Relaxed structures from a DFT study of ZnMe2 adsorbed on bare amorphous InGaZnO4

They can include metastable forms and reference structures, such as a clean host or a free molecule. Learned potentials proposed many of the starting structures, and made any amorphous part.

A slab (C2Ga12H12In12O51Zn13), relaxed in r2SCAN+rVV10 with the first 49 atoms held:
102
Lattice="10.829 0 0 0.3179 10.7511 0 0 0 32" pbc="T T F"
H 6.159 1.301 5.038
H 9.985 6.903 5
O 6.706 1.677 5.732
H 1.831 8.44 5.737
O 10.09 6.826 5.95
H 6.772 5.285 6.134
O 8.868 9.608 6.05
O 2.513 8.651 6.381
H 3.297 10.146 6.561
Zn 3.717 7.121 6.902
Zn 6.086 3.032 7.03
O 6.423 4.947 6.963
O 2.601 5.678 7.016
In 7.698 0.346 7.124
Zn 0.766 6.134 7.088
Ga 9.493 8.29 7.071
O 3.888 10.652 7.162
O 5.386 7.717 7.442
O 4.489 2.702 8.114
O 0.259 7.92 8.051
O 1.716 3.176 8.243
Zn 1.709 9.127 8.236
Ga 4.83 9.322 8.173
O 7.258 2.042 8.269
In 2.622 1.39 8.402
H 9.552 5.044 8.396
O 10.501 5.272 8.447
O 8.415 7.617 8.45
O 6.345 10.305 8.376
In 3.377 4.463 8.578
In 6.727 6.307 8.645
O 9.246 10.389 8.787
O 0.994 0.127 8.881
O 3.435 8.629 9.243
In 5.629 1.426 9.6
O 8.09 4.944 9.619
O 4.987 5.459 9.582
Ga 10.218 0.599 9.681
O 9.913 2.411 9.734
Zn 8.079 2.971 9.749
In 10.23 7.105 9.838
In 7.68 9.351 9.783
In 0.573 3.853 9.89
O 3.678 0.929 10.12
O 2.184 5.177 10.183
Zn 4.381 7.154 10.381
O 6.287 7.765 10.385
O 6.467 2.804 10.964
Zn 2.419 8.977 10.968
O 0.605 8.431 10.949
O 6.543 0.064 11
O 10.437 5.52 11.2
O 8.827 8.283 11.177
Zn 5.703 4.554 11.273
Ga 8.701 4.997 11.411
O 9.946 0.285 11.512
O 1.474 2.462 11.472
Ga 2.917 1.268 11.785
O 3.254 7.335 11.928
Ga 7.129 7.516 12.126
Ga 10.204 9.242 12.085
In 2.388 5.43 12.208
O 7.16 5.652 12.168
O 9.019 3.397 12.297
O 2.864 10.272 12.281
O 4.26 4.58 12.579
In 6.405 1.138 12.698
In 10.594 1.954 12.659
O 4.338 1.686 12.91
O 5.826 8.435 13.242
Zn 3.928 8.473 13.4
O 8.382 7.804 13.552
Ga 4.697 3.304 13.825
O 1.265 4.745 13.823
O 10.737 9.575 13.802
O 6.512 2.899 13.927
Ga 8.22 3.443 13.981
Zn 1.844 10.358 13.967
O 1.268 1.457 14.078
O 7.602 10.665 14.195
O 9.355 2.056 14.514
Ga 7.111 8.938 14.509
O 2.543 8.716 14.689
O 8.851 4.975 14.822
Zn 0.783 8.14 14.866
Ga 10.746 5.092 15.042
Zn 9.057 0.089 15.057
In 1.978 3.059 15.101
Ga 8.598 6.848 15.128
O 3.885 3.409 15.414
O 10.463 6.839 15.515
O 7.409 7.9 15.987
O 0.358 3.732 16.195
Zn 9.625 2.651 16.498
C 10.221 10.286 16.747
H 10.257 9.193 16.829
H 0.421 10.657 16.829
H 7.429 1.763 17.369
H 9.673 10.628 17.625
C 8.174 2.463 17.751
H 7.693 3.428 17.917
H 8.542 2.095 18.709

A slab (C2Ga12H12In12O51Zn13), relaxed in r2SCAN+rVV10 with the first 49 atoms held:
102
Lattice="10.829 0 0 0.3179 10.7511 0 0 0 32" pbc="T T F"
H 6.159 1.301 5.038
H 9.985 6.903 5
O 6.706 1.677 5.732
H 1.831 8.44 5.737
O 10.09 6.826 5.95
H 6.772 5.285 6.134
O 8.868 9.608 6.05
O 2.513 8.651 6.381
H 3.297 10.146 6.561
Zn 3.717 7.121 6.902
Zn 6.086 3.032 7.03
O 6.423 4.947 6.963
O 2.601 5.678 7.016
In 7.698 0.346 7.124
Zn 0.766 6.134 7.088
Ga 9.493 8.29 7.071
O 3.888 10.652 7.162
O 5.386 7.717 7.442
O 4.489 2.702 8.114
O 0.259 7.92 8.051
O 1.716 3.176 8.243
Zn 1.709 9.127 8.236
Ga 4.83 9.322 8.173
O 7.258 2.042 8.269
In 2.622 1.39 8.402
H 9.552 5.044 8.396
O 10.501 5.272 8.447
O 8.415 7.617 8.45
O 6.345 10.305 8.376
In 3.377 4.463 8.578
In 6.727 6.307 8.645
O 9.246 10.389 8.787
O 0.994 0.127 8.881
O 3.435 8.629 9.243
In 5.629 1.426 9.6
O 8.09 4.944 9.619
O 4.987 5.459 9.582
Ga 10.218 0.599 9.681
O 9.913 2.411 9.734
Zn 8.079 2.971 9.749
In 10.23 7.105 9.838
In 7.68 9.351 9.783
In 0.573 3.853 9.89
O 3.678 0.929 10.12
O 2.184 5.177 10.183
Zn 4.381 7.154 10.381
O 6.287 7.765 10.385
O 6.467 2.804 10.964
Zn 2.419 8.977 10.968
O 0.605 8.432 10.948
O 6.543 0.064 11
O 10.437 5.52 11.2
O 8.827 8.283 11.177
Zn 5.704 4.555 11.273
Ga 8.701 4.997 11.411
O 9.946 0.285 11.512
O 1.474 2.462 11.472
Ga 2.917 1.268 11.785
O 3.253 7.335 11.928
Ga 7.13 7.516 12.126
Ga 10.204 9.243 12.085
In 2.389 5.43 12.208
O 7.16 5.652 12.168
O 9.02 3.398 12.298
O 2.864 10.272 12.281
O 4.26 4.58 12.579
In 6.405 1.138 12.697
In 10.594 1.954 12.659
O 4.338 1.686 12.91
O 5.826 8.435 13.243
Zn 3.928 8.473 13.4
O 8.382 7.803 13.553
Ga 4.697 3.304 13.826
O 1.265 4.745 13.824
O 10.737 9.575 13.802
O 6.512 2.899 13.927
Ga 8.221 3.443 13.981
Zn 1.844 10.358 13.968
O 1.268 1.457 14.078
O 7.602 10.666 14.195
O 9.356 2.057 14.515
Ga 7.111 8.938 14.508
O 2.543 8.715 14.689
O 8.85 4.974 14.824
Zn 0.783 8.139 14.863
Ga 10.746 5.093 15.042
Zn 9.055 0.091 15.058
In 1.978 3.059 15.102
Ga 8.597 6.848 15.129
O 3.885 3.409 15.414
O 10.463 6.839 15.515
O 7.409 7.901 15.988
O 0.359 3.733 16.197
Zn 9.627 2.653 16.5
C 10.217 10.284 16.747
H 10.269 9.191 16.82
H 0.412 10.668 16.839
H 7.417 1.783 17.35
H 9.66 10.61 17.627
C 8.175 2.457 17.752
H 7.713 3.426 17.948
H 8.538 2.053 18.697

A slab (C2Ga12H12In12O51Zn13), relaxed in r2SCAN+rVV10 with the first 49 atoms held:
102
Lattice="10.829 0 0 0.3179 10.7511 0 0 0 32" pbc="T T F"
H 6.159 1.301 5.038
H 9.985 6.903 5
O 6.706 1.677 5.732
H 1.831 8.44 5.737
O 10.09 6.826 5.95
H 6.772 5.285 6.134
O 8.868 9.608 6.05
O 2.513 8.651 6.381
H 3.297 10.146 6.561
Zn 3.717 7.121 6.902
Zn 6.086 3.032 7.03
O 6.423 4.947 6.963
O 2.601 5.678 7.016
In 7.698 0.346 7.124
Zn 0.766 6.134 7.088
Ga 9.493 8.29 7.071
O 3.888 10.652 7.162
O 5.386 7.717 7.442
O 4.489 2.702 8.114
O 0.259 7.92 8.051
O 1.716 3.176 8.243
Zn 1.709 9.127 8.236
Ga 4.83 9.322 8.173
O 7.258 2.042 8.269
In 2.622 1.39 8.402
H 9.552 5.044 8.396
O 10.501 5.272 8.447
O 8.415 7.617 8.45
O 6.345 10.305 8.376
In 3.377 4.463 8.578
In 6.727 6.307 8.645
O 9.246 10.389 8.787
O 0.994 0.127 8.881
O 3.435 8.629 9.243
In 5.629 1.426 9.6
O 8.09 4.944 9.619
O 4.987 5.459 9.582
Ga 10.218 0.599 9.681
O 9.913 2.411 9.734
Zn 8.079 2.971 9.749
In 10.23 7.105 9.838
In 7.68 9.351 9.783
In 0.573 3.853 9.89
O 3.678 0.929 10.12
O 2.184 5.177 10.183
Zn 4.381 7.154 10.381
O 6.287 7.765 10.385
O 6.467 2.804 10.964
Zn 2.419 8.977 10.968
O 0.578 8.467 10.918
O 6.59 0.094 10.951
O 10.425 5.543 11.201
Zn 5.724 4.583 11.305
O 1.532 2.501 11.411
Ga 8.69 5.014 11.435
O 8.767 8.309 11.362
O 10.009 0.32 11.537
Ga 2.925 1.267 11.796
O 3.186 7.304 11.894
Ga 10.229 9.29 12.055
O 8.997 3.369 12.224
In 2.393 5.364 12.22
O 7.174 5.725 12.187
Ga 7.078 7.588 12.212
O 2.81 10.275 12.286
In 6.413 1.247 12.593
In 10.698 2.081 12.619
O 4.299 4.6 12.634
O 4.359 1.7 12.871
O 5.669 8.532 13.082
Zn 3.807 8.492 13.331
O 1.263 4.689 13.807
O 6.55 2.928 13.923
Ga 4.709 3.28 13.855
O 10.674 9.551 13.85
O 1.407 1.513 14.008
Ga 8.304 3.337 13.986
O 7.966 7.881 13.98
Zn 1.858 10.42 14.026
O 7.528 10.678 13.985
Zn 9.025 0.109 14.332
O 9.443 1.934 14.362
O 8.977 4.895 14.631
Ga 6.657 9.139 14.56
O 2.464 8.736 14.676
Zn 0.783 8.021 14.842
Ga 10.789 5.045 15.14
Ga 8.488 6.624 15.203
In 1.982 3.074 15.251
O 3.945 3.237 15.456
H 3.371 6.093 15.526
O 10.383 6.834 15.467
C 5.726 9.486 16.234
H 4.751 8.997 16.272
H 5.572 10.566 16.295
O 0.54 3.892 16.368
C 3.739 6.226 16.547
Zn 5.633 6.355 16.527
O 7.386 6.572 16.582
H 3.293 7.131 16.963
H 3.43 5.36 17.131
H 6.319 9.165 17.09

A slab (C2Ga12H12In12O51Zn13), relaxed in r2SCAN+rVV10 with the first 49 atoms held:
102
Lattice="10.829 0 0 0.3179 10.7511 0 0 0 32" pbc="T T F"
H 6.159 1.301 5.038
H 9.985 6.903 5
O 6.706 1.677 5.732
H 1.831 8.44 5.737
O 10.09 6.826 5.95
H 6.772 5.285 6.134
O 8.868 9.608 6.05
O 2.513 8.651 6.381
H 3.297 10.146 6.561
Zn 3.717 7.121 6.902
Zn 6.086 3.032 7.03
O 6.423 4.947 6.963
O 2.601 5.678 7.016
In 7.698 0.346 7.124
Zn 0.766 6.134 7.088
Ga 9.493 8.29 7.071
O 3.888 10.652 7.162
O 5.386 7.717 7.442
O 4.489 2.702 8.114
O 0.259 7.92 8.051
O 1.716 3.176 8.243
Zn 1.709 9.127 8.236
Ga 4.83 9.322 8.173
O 7.258 2.042 8.269
In 2.622 1.39 8.402
H 9.552 5.044 8.396
O 10.501 5.272 8.447
O 8.415 7.617 8.45
O 6.345 10.305 8.376
In 3.377 4.463 8.578
In 6.727 6.307 8.645
O 9.246 10.389 8.787
O 0.994 0.127 8.881
O 3.435 8.629 9.243
In 5.629 1.426 9.6
O 8.09 4.944 9.619
O 4.987 5.459 9.582
Ga 10.218 0.599 9.681
O 9.913 2.411 9.734
Zn 8.079 2.971 9.749
In 10.23 7.105 9.838
In 7.68 9.351 9.783
In 0.573 3.853 9.89
O 3.678 0.929 10.12
O 2.184 5.177 10.183
Zn 4.381 7.154 10.381
O 6.287 7.765 10.385
O 6.467 2.804 10.964
Zn 2.419 8.977 10.968
O 0.605 8.431 10.949
O 6.543 0.064 11
O 10.437 5.52 11.2
O 8.827 8.283 11.177
Zn 5.704 4.555 11.273
Ga 8.701 4.997 11.412
O 9.946 0.285 11.513
O 1.474 2.462 11.472
Ga 2.918 1.268 11.785
O 3.253 7.335 11.928
Ga 7.13 7.516 12.126
Ga 10.204 9.243 12.085
In 2.389 5.43 12.208
O 7.16 5.652 12.168
O 9.019 3.397 12.297
O 2.864 10.272 12.281
O 4.26 4.58 12.579
In 6.405 1.138 12.697
In 10.594 1.954 12.659
O 4.338 1.686 12.91
O 5.826 8.434 13.243
Zn 3.928 8.473 13.4
O 8.383 7.804 13.552
Ga 4.697 3.304 13.826
O 1.265 4.745 13.824
O 10.736 9.576 13.802
O 6.512 2.899 13.927
Ga 8.221 3.443 13.981
Zn 1.845 10.358 13.968
O 1.269 1.457 14.079
O 7.603 10.665 14.194
O 9.356 2.056 14.515
Ga 7.111 8.938 14.508
O 2.543 8.716 14.689
O 8.851 4.975 14.823
Zn 0.783 8.139 14.864
Ga 10.746 5.093 15.042
Zn 9.057 0.089 15.056
In 1.978 3.059 15.102
Ga 8.598 6.848 15.129
O 3.885 3.409 15.414
O 10.463 6.839 15.515
O 7.409 7.901 15.987
O 0.359 3.732 16.197
Zn 9.626 2.653 16.5
H 10.286 9.2 16.825
C 10.21 10.292 16.753
H 0.395 10.698 16.863
H 7.409 1.793 17.344
H 9.63 10.604 17.623
C 8.169 2.464 17.746
H 7.71 3.435 17.939
H 8.526 2.06 18.694

A slab (C2Ga12H12In12O51Zn13), relaxed in r2SCAN+rVV10 with the first 49 atoms held:
102
Lattice="10.829 0 0 0.3179 10.7511 0 0 0 32" pbc="T T F"
H 6.159 1.301 5.038
H 9.985 6.903 5
O 6.706 1.677 5.732
H 1.831 8.44 5.737
O 10.09 6.826 5.95
H 6.772 5.285 6.134
O 8.868 9.608 6.05
O 2.513 8.651 6.381
H 3.297 10.146 6.561
Zn 3.717 7.121 6.902
Zn 6.086 3.032 7.03
O 6.423 4.947 6.963
O 2.601 5.678 7.016
In 7.698 0.346 7.124
Zn 0.766 6.134 7.088
Ga 9.493 8.29 7.071
O 3.888 10.652 7.162
O 5.386 7.717 7.442
O 4.489 2.702 8.114
O 0.259 7.92 8.051
O 1.716 3.176 8.243
Zn 1.709 9.127 8.236
Ga 4.83 9.322 8.173
O 7.258 2.042 8.269
In 2.622 1.39 8.402
H 9.552 5.044 8.396
O 10.501 5.272 8.447
O 8.415 7.617 8.45
O 6.345 10.305 8.376
In 3.377 4.463 8.578
In 6.727 6.307 8.645
O 9.246 10.389 8.787
O 0.994 0.127 8.881
O 3.435 8.629 9.243
In 5.629 1.426 9.6
O 8.09 4.944 9.619
O 4.987 5.459 9.582
Ga 10.218 0.599 9.681
O 9.913 2.411 9.734
Zn 8.079 2.971 9.749
In 10.23 7.105 9.838
In 7.68 9.351 9.783
In 0.573 3.853 9.89
O 3.678 0.929 10.12
O 2.184 5.177 10.183
Zn 4.381 7.154 10.381
O 6.287 7.765 10.385
O 6.467 2.804 10.964
Zn 2.419 8.977 10.968
O 0.605 8.431 10.949
O 6.543 0.064 11
O 10.437 5.52 11.2
O 8.827 8.283 11.177
Zn 5.703 4.554 11.273
Ga 8.701 4.997 11.411
O 9.946 0.285 11.512
O 1.474 2.462 11.472
Ga 2.918 1.267 11.785
O 3.253 7.335 11.928
Ga 7.13 7.516 12.126
Ga 10.204 9.242 12.085
In 2.389 5.43 12.209
O 7.16 5.652 12.168
O 9.019 3.398 12.296
O 2.865 10.272 12.281
O 4.26 4.58 12.579
In 6.405 1.138 12.697
In 10.594 1.954 12.659
O 4.338 1.686 12.91
O 5.826 8.435 13.243
Zn 3.928 8.473 13.399
O 8.383 7.804 13.552
Ga 4.697 3.304 13.826
O 1.265 4.744 13.824
O 10.737 9.575 13.802
O 6.512 2.899 13.927
Ga 8.221 3.443 13.98
Zn 1.844 10.358 13.968
O 1.269 1.457 14.078
O 7.603 10.665 14.195
O 9.356 2.056 14.512
Ga 7.111 8.938 14.509
O 2.543 8.715 14.689
O 8.851 4.975 14.822
Zn 0.783 8.139 14.864
Ga 10.746 5.092 15.042
Zn 9.057 0.09 15.056
In 1.978 3.058 15.102
Ga 8.598 6.848 15.128
O 3.885 3.408 15.414
O 10.463 6.838 15.515
O 7.409 7.901 15.988
O 0.358 3.731 16.197
Zn 9.623 2.654 16.499
H 10.28 9.202 16.828
C 10.214 10.294 16.752
H 0.403 10.692 16.854
H 7.404 1.788 17.326
H 9.643 10.614 17.624
C 8.156 2.465 17.733
H 7.69 3.434 17.916
H 8.506 2.067 18.686

A slab (C2Ga12H12In12O51Zn13), relaxed in r2SCAN+rVV10 with the first 49 atoms held:
102
Lattice="10.829 0 0 0.3179 10.7511 0 0 0 32" pbc="T T F"
H 6.159 1.301 5.038
H 9.985 6.903 5
O 6.706 1.677 5.732
H 1.831 8.44 5.737
O 10.09 6.826 5.95
H 6.772 5.285 6.134
O 8.868 9.608 6.05
O 2.513 8.651 6.381
H 3.297 10.146 6.561
Zn 3.717 7.121 6.902
Zn 6.086 3.032 7.03
O 6.423 4.947 6.963
O 2.601 5.678 7.016
In 7.698 0.346 7.124
Zn 0.766 6.134 7.088
Ga 9.493 8.29 7.071
O 3.888 10.652 7.162
O 5.386 7.717 7.442
O 4.489 2.702 8.114
O 0.259 7.92 8.051
O 1.716 3.176 8.243
Zn 1.709 9.127 8.236
Ga 4.83 9.322 8.173
O 7.258 2.042 8.269
In 2.622 1.39 8.402
H 9.552 5.044 8.396
O 10.501 5.272 8.447
O 8.415 7.617 8.45
O 6.345 10.305 8.376
In 3.377 4.463 8.578
In 6.727 6.307 8.645
O 9.246 10.389 8.787
O 0.994 0.127 8.881
O 3.435 8.629 9.243
In 5.629 1.426 9.6
O 8.09 4.944 9.619
O 4.987 5.459 9.582
Ga 10.218 0.599 9.681
O 9.913 2.411 9.734
Zn 8.079 2.971 9.749
In 10.23 7.105 9.838
In 7.68 9.351 9.783
In 0.573 3.853 9.89
O 3.678 0.929 10.12
O 2.184 5.177 10.183
Zn 4.381 7.154 10.381
O 6.287 7.765 10.385
O 6.467 2.804 10.964
Zn 2.419 8.977 10.968
O 0.605 8.432 10.949
O 6.543 0.064 11
O 10.437 5.52 11.2
O 8.827 8.283 11.177
Zn 5.704 4.555 11.273
Ga 8.701 4.996 11.412
O 9.946 0.285 11.513
O 1.474 2.462 11.472
Ga 2.918 1.268 11.785
O 3.253 7.335 11.928
Ga 7.13 7.516 12.126
Ga 10.204 9.243 12.085
In 2.389 5.43 12.208
O 7.16 5.652 12.168
O 9.02 3.397 12.298
O 2.865 10.272 12.281
O 4.26 4.58 12.579
In 6.405 1.138 12.697
In 10.594 1.954 12.66
O 4.338 1.686 12.91
O 5.826 8.434 13.242
Zn 3.928 8.473 13.4
O 8.383 7.804 13.552
Ga 4.697 3.305 13.825
O 1.265 4.744 13.823
O 10.737 9.576 13.802
O 6.512 2.899 13.927
Ga 8.221 3.443 13.982
Zn 1.845 10.358 13.968
O 1.268 1.457 14.079
O 7.602 10.665 14.194
O 9.355 2.056 14.517
Ga 7.111 8.938 14.508
O 2.543 8.716 14.689
O 8.85 4.975 14.823
Zn 0.784 8.139 14.864
Ga 10.746 5.092 15.042
Zn 9.056 0.088 15.057
In 1.979 3.059 15.101
Ga 8.598 6.848 15.128
O 3.885 3.409 15.414
O 10.463 6.838 15.514
O 7.409 7.901 15.987
O 0.36 3.732 16.195
Zn 9.629 2.648 16.499
C 10.214 10.283 16.749
H 10.273 9.19 16.821
H 0.406 10.673 16.848
H 7.438 1.765 17.391
H 9.649 10.605 17.625
C 8.192 2.457 17.768
H 7.719 3.424 17.95
H 8.571 2.079 18.718

A slab (C2Ga12H12In12O51Zn13), relaxed in r2SCAN+rVV10 with the first 49 atoms held:
102
Lattice="10.829 0 0 0.3179 10.7511 0 0 0 32" pbc="T T F"
H 6.159 1.301 5.038
H 9.985 6.903 5
O 6.706 1.677 5.732
H 1.831 8.44 5.737
O 10.09 6.826 5.95
H 6.772 5.285 6.134
O 8.868 9.608 6.05
O 2.513 8.651 6.381
H 3.297 10.146 6.561
Zn 3.717 7.121 6.902
Zn 6.086 3.032 7.03
O 6.423 4.947 6.963
O 2.601 5.678 7.016
In 7.698 0.346 7.124
Zn 0.766 6.134 7.088
Ga 9.493 8.29 7.071
O 3.888 10.652 7.162
O 5.386 7.717 7.442
O 4.489 2.702 8.114
O 0.259 7.92 8.051
O 1.716 3.176 8.243
Zn 1.709 9.127 8.236
Ga 4.83 9.322 8.173
O 7.258 2.042 8.269
In 2.622 1.39 8.402
H 9.552 5.044 8.396
O 10.501 5.272 8.447
O 8.415 7.617 8.45
O 6.345 10.305 8.376
In 3.377 4.463 8.578
In 6.727 6.307 8.645
O 9.246 10.389 8.787
O 0.994 0.127 8.881
O 3.435 8.629 9.243
In 5.629 1.426 9.6
O 8.09 4.944 9.619
O 4.987 5.459 9.582
Ga 10.218 0.599 9.681
O 9.913 2.411 9.734
Zn 8.079 2.971 9.749
In 10.23 7.105 9.838
In 7.68 9.351 9.783
In 0.573 3.853 9.89
O 3.678 0.929 10.12
O 2.184 5.177 10.183
Zn 4.381 7.154 10.381
O 6.287 7.765 10.385
O 6.467 2.804 10.964
Zn 2.419 8.977 10.968
O 0.605 8.432 10.948
O 6.543 0.064 11.001
O 10.437 5.52 11.201
O 8.827 8.282 11.177
Zn 5.703 4.554 11.273
Ga 8.701 4.997 11.411
O 9.946 0.284 11.512
O 1.473 2.462 11.472
Ga 2.917 1.268 11.784
O 3.254 7.335 11.928
Ga 7.129 7.516 12.126
Ga 10.204 9.242 12.085
In 2.388 5.43 12.208
O 7.16 5.653 12.168
O 9.019 3.398 12.296
O 2.864 10.272 12.281
O 4.26 4.58 12.579
In 6.404 1.138 12.698
In 10.593 1.954 12.659
O 4.337 1.686 12.91
O 5.825 8.435 13.243
Zn 3.927 8.472 13.401
O 8.382 7.805 13.552
Ga 4.696 3.304 13.826
O 1.265 4.745 13.823
O 10.738 9.574 13.801
O 6.511 2.9 13.927
Ga 8.219 3.444 13.98
Zn 1.843 10.357 13.966
O 1.267 1.457 14.078
O 7.601 10.667 14.198
O 9.354 2.057 14.514
Ga 7.111 8.938 14.509
O 2.543 8.716 14.69
O 8.85 4.975 14.821
Zn 0.782 8.142 14.869
Ga 10.746 5.094 15.041
Zn 9.055 0.093 15.06
In 1.976 3.058 15.102
Ga 8.597 6.848 15.128
O 3.883 3.409 15.414
O 10.462 6.839 15.516
O 7.407 7.899 15.987
O 0.357 3.733 16.196
Zn 9.621 2.66 16.499
C 10.228 10.27 16.738
H 10.181 9.18 16.844
H 0.456 10.564 16.775
H 7.43 1.744 17.348
H 9.742 10.673 17.628
C 8.156 2.461 17.734
H 7.654 3.42 17.88
H 8.513 2.112 18.703

A slab (C2Ga12H12In12O51Zn13), relaxed in r2SCAN+rVV10 with the first 49 atoms held:
102
Lattice="10.829 0 0 0.3179 10.7511 0 0 0 32" pbc="T T F"
H 6.159 1.301 5.038
H 9.985 6.903 5
O 6.706 1.677 5.732
H 1.831 8.44 5.737
O 10.09 6.826 5.95
H 6.772 5.285 6.134
O 8.868 9.608 6.05
O 2.513 8.651 6.381
H 3.297 10.146 6.561
Zn 3.717 7.121 6.902
Zn 6.086 3.032 7.03
O 6.423 4.947 6.963
O 2.601 5.678 7.016
In 7.698 0.346 7.124
Zn 0.766 6.134 7.088
Ga 9.493 8.29 7.071
O 3.888 10.652 7.162
O 5.386 7.717 7.442
O 4.489 2.702 8.114
O 0.259 7.92 8.051
O 1.716 3.176 8.243
Zn 1.709 9.127 8.236
Ga 4.83 9.322 8.173
O 7.258 2.042 8.269
In 2.622 1.39 8.402
H 9.552 5.044 8.396
O 10.501 5.272 8.447
O 8.415 7.617 8.45
O 6.345 10.305 8.376
In 3.377 4.463 8.578
In 6.727 6.307 8.645
O 9.246 10.389 8.787
O 0.994 0.127 8.881
O 3.435 8.629 9.243
In 5.629 1.426 9.6
O 8.09 4.944 9.619
O 4.987 5.459 9.582
Ga 10.218 0.599 9.681
O 9.913 2.411 9.734
Zn 8.079 2.971 9.749
In 10.23 7.105 9.838
In 7.68 9.351 9.783
In 0.573 3.853 9.89
O 3.678 0.929 10.12
O 2.184 5.177 10.183
Zn 4.381 7.154 10.381
O 6.287 7.765 10.385
O 6.467 2.804 10.964
Zn 2.419 8.977 10.968
O 6.562 0.069 11.002
O 0.603 8.43 10.975
O 10.431 5.527 11.19
O 8.824 8.299 11.2
Zn 5.681 4.546 11.287
O 1.501 2.462 11.445
Ga 8.701 4.983 11.421
O 9.986 0.298 11.519
Ga 2.941 1.271 11.803
O 3.235 7.312 11.917
O 7.145 5.634 12.149
Ga 7.12 7.475 12.086
Ga 10.214 9.275 12.086
In 2.368 5.387 12.229
O 9.039 3.425 12.332
O 2.885 10.259 12.293
O 4.255 4.56 12.603
In 6.468 1.21 12.664
In 10.647 2 12.662
O 4.388 1.678 12.889
O 5.795 8.357 13.229
Zn 3.897 8.496 13.34
O 8.331 7.746 13.551
Ga 4.712 3.278 13.85
O 1.231 4.736 13.839
O 6.558 2.92 13.941
O 10.694 9.584 13.854
Zn 1.889 10.405 14.007
O 1.371 1.494 14.055
Ga 8.303 3.401 14.067
O 7.573 10.649 14.167
O 9.378 1.937 14.391
Ga 7.084 8.925 14.402
O 2.552 8.741 14.68
Zn 0.841 8.077 14.788
Zn 9.096 0.114 14.9
O 8.864 4.978 14.892
Ga 8.672 6.852 15.113
In 1.974 3.084 15.232
Ga 10.772 5.041 15.195
O 3.924 3.328 15.44
O 10.499 6.859 15.516
O 7.615 8.103 16.007
O 0.511 3.845 16.379
H 10.496 0.203 16.588
H 10.473 9.227 16.827
C 10.029 10.225 16.839
Zn 7.955 9.94 16.918
H 5.763 0.874 17.178
H 5.463 9.97 17.347
C 6.287 10.64 17.602
H 9.851 10.491 17.892
H 6.314 10.738 18.689

A slab (C2Ga12H12In12O51Zn13), relaxed in r2SCAN+rVV10 with the first 49 atoms held:
102
Lattice="10.829 0 0 0.3179 10.7511 0 0 0 32" pbc="T T F"
H 6.159 1.301 5.038
H 9.985 6.903 5
O 6.706 1.677 5.732
H 1.831 8.44 5.737
O 10.09 6.826 5.95
H 6.772 5.285 6.134
O 8.868 9.608 6.05
O 2.513 8.651 6.381
H 3.297 10.146 6.561
Zn 3.717 7.121 6.902
Zn 6.086 3.032 7.03
O 6.423 4.947 6.963
O 2.601 5.678 7.016
In 7.698 0.346 7.124
Zn 0.766 6.134 7.088
Ga 9.493 8.29 7.071
O 3.888 10.652 7.162
O 5.386 7.717 7.442
O 4.489 2.702 8.114
O 0.259 7.92 8.051
O 1.716 3.176 8.243
Zn 1.709 9.127 8.236
Ga 4.83 9.322 8.173
O 7.258 2.042 8.269
In 2.622 1.39 8.402
H 9.552 5.044 8.396
O 10.501 5.272 8.447
O 8.415 7.617 8.45
O 6.345 10.305 8.376
In 3.377 4.463 8.578
In 6.727 6.307 8.645
O 9.246 10.389 8.787
O 0.994 0.127 8.881
O 3.435 8.629 9.243
In 5.629 1.426 9.6
O 8.09 4.944 9.619
O 4.987 5.459 9.582
Ga 10.218 0.599 9.681
O 9.913 2.411 9.734
Zn 8.079 2.971 9.749
In 10.23 7.105 9.838
In 7.68 9.351 9.783
In 0.573 3.853 9.89
O 3.678 0.929 10.12
O 2.184 5.177 10.183
Zn 4.381 7.154 10.381
O 6.287 7.765 10.385
O 6.467 2.804 10.964
Zn 2.419 8.977 10.968
O 0.605 8.432 10.949
O 6.543 0.064 11
O 10.437 5.519 11.2
O 8.827 8.283 11.177
Zn 5.704 4.555 11.273
Ga 8.701 4.996 11.412
O 9.946 0.286 11.513
O 1.474 2.462 11.473
Ga 2.918 1.268 11.785
O 3.253 7.335 11.928
Ga 7.13 7.516 12.125
Ga 10.204 9.243 12.085
In 2.389 5.43 12.208
O 7.16 5.652 12.168
O 9.02 3.397 12.299
O 2.864 10.273 12.281
O 4.261 4.581 12.579
In 6.405 1.139 12.697
In 10.595 1.954 12.661
O 4.338 1.687 12.91
O 5.826 8.434 13.242
Zn 3.928 8.473 13.399
O 8.383 7.804 13.552
Ga 4.698 3.305 13.825
O 1.265 4.745 13.823
O 10.736 9.577 13.802
O 6.513 2.899 13.927
Ga 8.221 3.443 13.983
Zn 1.845 10.359 13.969
O 1.268 1.458 14.08
O 7.603 10.665 14.192
O 9.356 2.057 14.52
Ga 7.111 8.938 14.508
O 2.543 8.716 14.688
O 8.851 4.976 14.824
Zn 0.783 8.139 14.862
Ga 10.746 5.093 15.043
Zn 9.057 0.088 15.057
In 1.98 3.061 15.102
Ga 8.598 6.848 15.129
O 3.887 3.409 15.414
O 10.464 6.839 15.514
O 7.409 7.902 15.987
O 0.361 3.733 16.196
Zn 9.631 2.646 16.501
H 10.306 9.202 16.82
C 10.201 10.292 16.759
H 0.372 10.724 16.891
H 7.423 1.815 17.402
H 9.597 10.577 17.622
C 8.207 2.469 17.787
H 7.772 3.446 18.004
H 8.587 2.049 18.718
